Relaxed structures: Fm-3m Cu(110) on Cmce BaSiN2(010)

9 cells of Cu(110) on 2 of BaSiN2(010), with [1-1-4] along [001]; the film is strained by +4.6% and +0.0% in the plane and −1.0% along its normal. The learned potential PET-MAD placed the film on the substrate, for up to three pairs of terminations. DFT then relaxed up to 6 Å on each side of the interface, with the rest of the substrate held and the rest of the film rigid, and the same atoms of each slab alone.

The interface (Ba32Cu90N64Si32), relaxed in r2SCAN+rVV10:
218
Lattice="0 7.5741 0 -11.1989 0 0 0 0 48" pbc="T T F"
Ba -8.394 0.371 6.796
Ba -2.795 0.371 6.796
Ba -11.195 3.434 6.79
Ba -5.595 3.434 6.79
N -5.6 0.67 7.504
N 0 0.67 7.504
N -8.398 3.132 7.506
N -2.798 3.132 7.506
N -9.798 5.685 7.592
N -6.998 5.688 7.588
N -4.199 5.685 7.592
N -1.398 5.688 7.588
Si -8.396 4.818 8.07
Si -2.797 4.818 8.07
Si -11.197 6.558 8.07
Si -5.598 6.558 8.07
Si -11.196 1.087 9.23
Si -5.597 1.087 9.23
Si -8.396 2.716 9.232
Si -2.796 2.716 9.232
N -9.796 1.901 9.794
N -6.998 1.9 9.795
N -4.196 1.901 9.794
N -1.398 1.9 9.795
N -8.396 4.391 9.803
N -2.797 4.391 9.803
N -11.197 6.987 9.801
N -5.598 6.987 9.801
Ba -11.198 4.317 10.526
Ba -5.598 4.317 10.526
Ba -8.395 7.06 10.523
Ba -2.796 7.06 10.523
Ba -5.599 0.492 12.473
Ba 0 0.492 12.473
Ba -8.399 3.295 12.473
Ba -2.8 3.295 12.473
N -8.399 0.611 13.188
N -2.8 0.611 13.188
N -5.599 3.176 13.188
N 0 3.176 13.188
N -9.799 5.681 13.238
N -6.999 5.681 13.238
N -4.2 5.681 13.238
N -1.4 5.681 13.238
Si -5.599 4.85 13.783
Si 0 4.85 13.783
Si -8.399 6.511 13.783
Si -2.8 6.511 13.783
Si -8.399 1.063 14.903
Si -2.8 1.063 14.903
Si -5.599 2.724 14.903
Si 0 2.724 14.903
N -9.799 1.893 15.448
N -6.999 1.893 15.448
N -4.2 1.893 15.448
N -1.4 1.893 15.448
N -5.599 4.398 15.498
N 0 4.398 15.498
N -8.399 6.963 15.498
N -2.8 6.963 15.498
Ba -8.399 4.279 16.214
Ba -2.8 4.279 16.214
Ba -5.599 7.082 16.214
Ba 0 7.082 16.214
Ba -8.399 0.492 18.158
Ba -2.8 0.492 18.158
Ba -5.599 3.295 18.158
Ba 0 3.295 18.158
N -5.599 0.611 18.874
N 0 0.611 18.874
N -8.399 3.176 18.874
N -2.8 3.176 18.874
N -9.799 5.681 18.923
N -6.999 5.681 18.923
N -4.2 5.681 18.923
N -1.4 5.681 18.923
Si -8.399 4.85 19.468
Si -2.8 4.85 19.468
Si -5.599 6.511 19.468
Si 0 6.511 19.468
Si -5.599 1.063 20.589
Si 0 1.063 20.589
Si -8.399 2.724 20.589
Si -2.8 2.724 20.589
N -9.799 1.893 21.134
N -6.999 1.893 21.134
N -4.2 1.893 21.134
N -1.4 1.893 21.134
N -8.399 4.398 21.183
N -2.8 4.398 21.183
N -5.599 6.963 21.183
N 0 6.963 21.183
Ba -5.599 4.279 21.899
Ba 0 4.279 21.899
Ba -8.399 7.082 21.899
Ba -2.8 7.082 21.899
Ba -5.599 0.521 23.846
Ba -2.799 3.256 23.844
Ba -11.195 0.518 23.864
Ba -8.403 3.258 23.862
N -2.8 0.58 24.532
N -5.598 3.195 24.532
N -7.001 5.675 24.54
N -4.199 5.674 24.507
N -1.397 5.673 24.541
N -8.393 0.581 24.559
N -0.006 3.193 24.56
N -9.799 5.674 24.594
Si -5.593 4.874 25.108
Si -0.009 4.862 25.139
Si -8.389 6.485 25.138
Si -2.805 6.474 25.107
Si -8.392 1.022 26.304
Si -2.8 0.999 26.277
Si -5.598 2.775 26.276
Si -0.006 2.751 26.305
N -9.799 1.886 26.71
N -6.997 1.911 26.724
N -4.199 1.887 26.712
N -1.401 1.861 26.725
N -5.584 4.449 26.814
N -2.815 6.899 26.813
N -0.026 4.423 26.856
N -8.372 6.924 26.855
Ba -2.834 4.129 27.58
Ba -8.371 4.219 27.556
Ba -0.027 7.128 27.557
Ba -5.565 7.218 27.58
Cu -1.731 1.078 30.235
Cu -4.194 1.885 30.222
Cu -6.657 2.693 30.234
Cu -0.453 4.409 30.225
Cu -7.935 6.936 30.227
Cu -10.338 0.295 30.379
Cu -9.248 3.476 30.38
Cu -2.934 5.329 30.368
Cu -5.454 6.016 30.368
Cu -6.045 0.599 31.365
Cu -8.481 1.456 31.439
Cu -11.105 2.314 31.439
Cu -2.342 3.171 31.365
Cu -4.798 3.957 31.392
Cu -7.349 4.79 31.355
Cu -9.793 5.672 31.356
Cu -1.038 6.554 31.355
Cu -3.589 7.388 31.392
Cu -10.403 0.207 32.727
Cu -1.721 1.041 32.66
Cu -4.193 1.885 32.656
Cu -6.665 2.73 32.66
Cu -9.182 3.563 32.727
Cu -0.469 4.434 32.65
Cu -2.947 5.267 32.718
Cu -5.439 6.077 32.718
Cu -7.918 6.911 32.651
Cu -6.06 0.624 33.896
Cu -8.535 1.459 33.922
Cu -11.05 2.311 33.922
Cu -2.325 3.146 33.896
Cu -4.811 3.981 33.911
Cu -7.305 4.822 33.901
Cu -9.793 5.672 33.902
Cu -1.081 6.522 33.901
Cu -3.575 7.363 33.911
Cu -1.707 1.044 35.145
Cu -4.193 1.885 35.144
Cu -6.678 2.726 35.145
Cu -0.463 4.415 35.14
Cu -7.923 6.929 35.141
Cu -10.414 0.201 35.166
Cu -9.171 3.569 35.166
Cu -2.946 5.251 35.162
Cu -5.439 6.093 35.161
Cu -6.059 0.623 36.395
Cu -8.548 1.464 36.395
Cu -11.036 2.306 36.395
Cu -2.326 3.147 36.395
Cu -4.815 3.989 36.395
Cu -7.303 4.83 36.395
Cu -9.792 5.672 36.395
Cu -1.082 6.514 36.395
Cu -3.571 7.355 36.395
Cu -10.414 0.201 37.62
Cu -1.704 1.043 37.62
Cu -4.192 1.885 37.62
Cu -6.681 2.726 37.62
Cu -9.17 3.568 37.62
Cu -0.459 4.409 37.62
Cu -2.948 5.251 37.62
Cu -5.437 6.092 37.62
Cu -7.925 6.934 37.62
Cu -6.056 0.622 38.84
Cu -8.544 1.464 38.84
Cu -11.033 2.305 38.84
Cu -2.323 3.147 38.84
Cu -4.812 3.988 38.84
Cu -7.3 4.83 38.84
Cu -9.789 5.671 38.84
Cu -1.079 6.513 38.84
Cu -3.567 7.355 38.84
Cu -10.414 0.199 40.133
Cu -1.704 1.04 40.133
Cu -4.192 1.882 40.133
Cu -6.681 2.724 40.133
Cu -9.169 3.565 40.133
Cu -0.459 4.407 40.133
Cu -2.948 5.248 40.133
Cu -5.436 6.09 40.133
Cu -7.925 6.931 40.133
Cu -6.06 0.619 41.239
Cu -8.549 1.46 41.239
Cu -11.037 2.302 41.239
Cu -2.327 3.143 41.239
Cu -4.816 3.985 41.239
Cu -7.304 4.826 41.239
Cu -9.793 5.668 41.239
Cu -1.083 6.51 41.239
Cu -3.571 7.351 41.239

The strained slab of Fm-3m Cu(110) alone (Cu90), relaxed in r2SCAN+rVV10:
90
Lattice="0 7.5741 0 -11.1989 0 0 0 0 24" pbc="T T F"
Cu -10.414 0.202 6.516
Cu -1.704 1.043 6.516
Cu -4.192 1.885 6.516
Cu -6.681 2.727 6.516
Cu -9.17 3.568 6.516
Cu -0.46 4.41 6.516
Cu -2.948 5.251 6.516
Cu -5.437 6.093 6.516
Cu -7.926 6.934 6.516
Cu -6.059 0.623 7.62
Cu -8.547 1.464 7.62
Cu -11.036 2.306 7.62
Cu -2.326 3.148 7.62
Cu -4.814 3.989 7.62
Cu -7.303 4.831 7.62
Cu -9.792 5.672 7.62
Cu -1.081 6.514 7.62
Cu -3.57 7.355 7.62
Cu -10.413 0.203 8.908
Cu -1.703 1.044 8.908
Cu -4.191 1.886 8.908
Cu -6.68 2.727 8.908
Cu -9.169 3.569 8.908
Cu -0.459 4.41 8.908
Cu -2.947 5.252 8.908
Cu -5.436 6.093 8.908
Cu -7.924 6.935 8.908
Cu -6.058 0.623 10.134
Cu -8.547 1.465 10.134
Cu -11.035 2.307 10.134
Cu -2.325 3.148 10.134
Cu -4.814 3.99 10.134
Cu -7.302 4.831 10.134
Cu -9.791 5.673 10.134
Cu -1.081 6.514 10.134
Cu -3.569 7.356 10.134
Cu -10.414 0.203 11.376
Cu -1.703 1.044 11.376
Cu -4.192 1.886 11.376
Cu -6.681 2.728 11.376
Cu -9.169 3.569 11.376
Cu -0.459 4.411 11.376
Cu -2.948 5.252 11.376
Cu -5.436 6.094 11.376
Cu -7.925 6.935 11.376
Cu -6.059 0.624 12.617
Cu -8.547 1.465 12.617
Cu -11.036 2.307 12.617
Cu -2.326 3.148 12.617
Cu -4.814 3.99 12.617
Cu -7.303 4.832 12.617
Cu -9.792 5.673 12.617
Cu -1.081 6.515 12.617
Cu -3.57 7.356 12.617
Cu -10.414 0.203 13.842
Cu -1.704 1.044 13.842
Cu -4.192 1.886 13.842
Cu -6.681 2.727 13.842
Cu -9.169 3.569 13.842
Cu -0.459 4.41 13.842
Cu -2.948 5.252 13.842
Cu -5.436 6.093 13.842
Cu -7.925 6.935 13.842
Cu -6.056 0.623 15.063
Cu -8.544 1.465 15.063
Cu -11.033 2.306 15.063
Cu -2.323 3.148 15.063
Cu -4.811 3.99 15.063
Cu -7.3 4.831 15.063
Cu -9.789 5.673 15.063
Cu -1.078 6.514 15.063
Cu -3.567 7.356 15.063
Cu -10.413 0.2 16.356
Cu -1.703 1.042 16.356
Cu -4.192 1.883 16.356
Cu -6.68 2.725 16.356
Cu -9.169 3.566 16.356
Cu -0.459 4.408 16.356
Cu -2.948 5.25 16.356
Cu -5.436 6.091 16.356
Cu -7.925 6.933 16.356
Cu -6.06 0.62 17.461
Cu -8.548 1.461 17.461
Cu -11.037 2.303 17.461
Cu -2.327 3.144 17.461
Cu -4.815 3.986 17.461
Cu -7.304 4.827 17.461
Cu -9.793 5.669 17.461
Cu -1.082 6.511 17.461
Cu -3.571 7.352 17.461
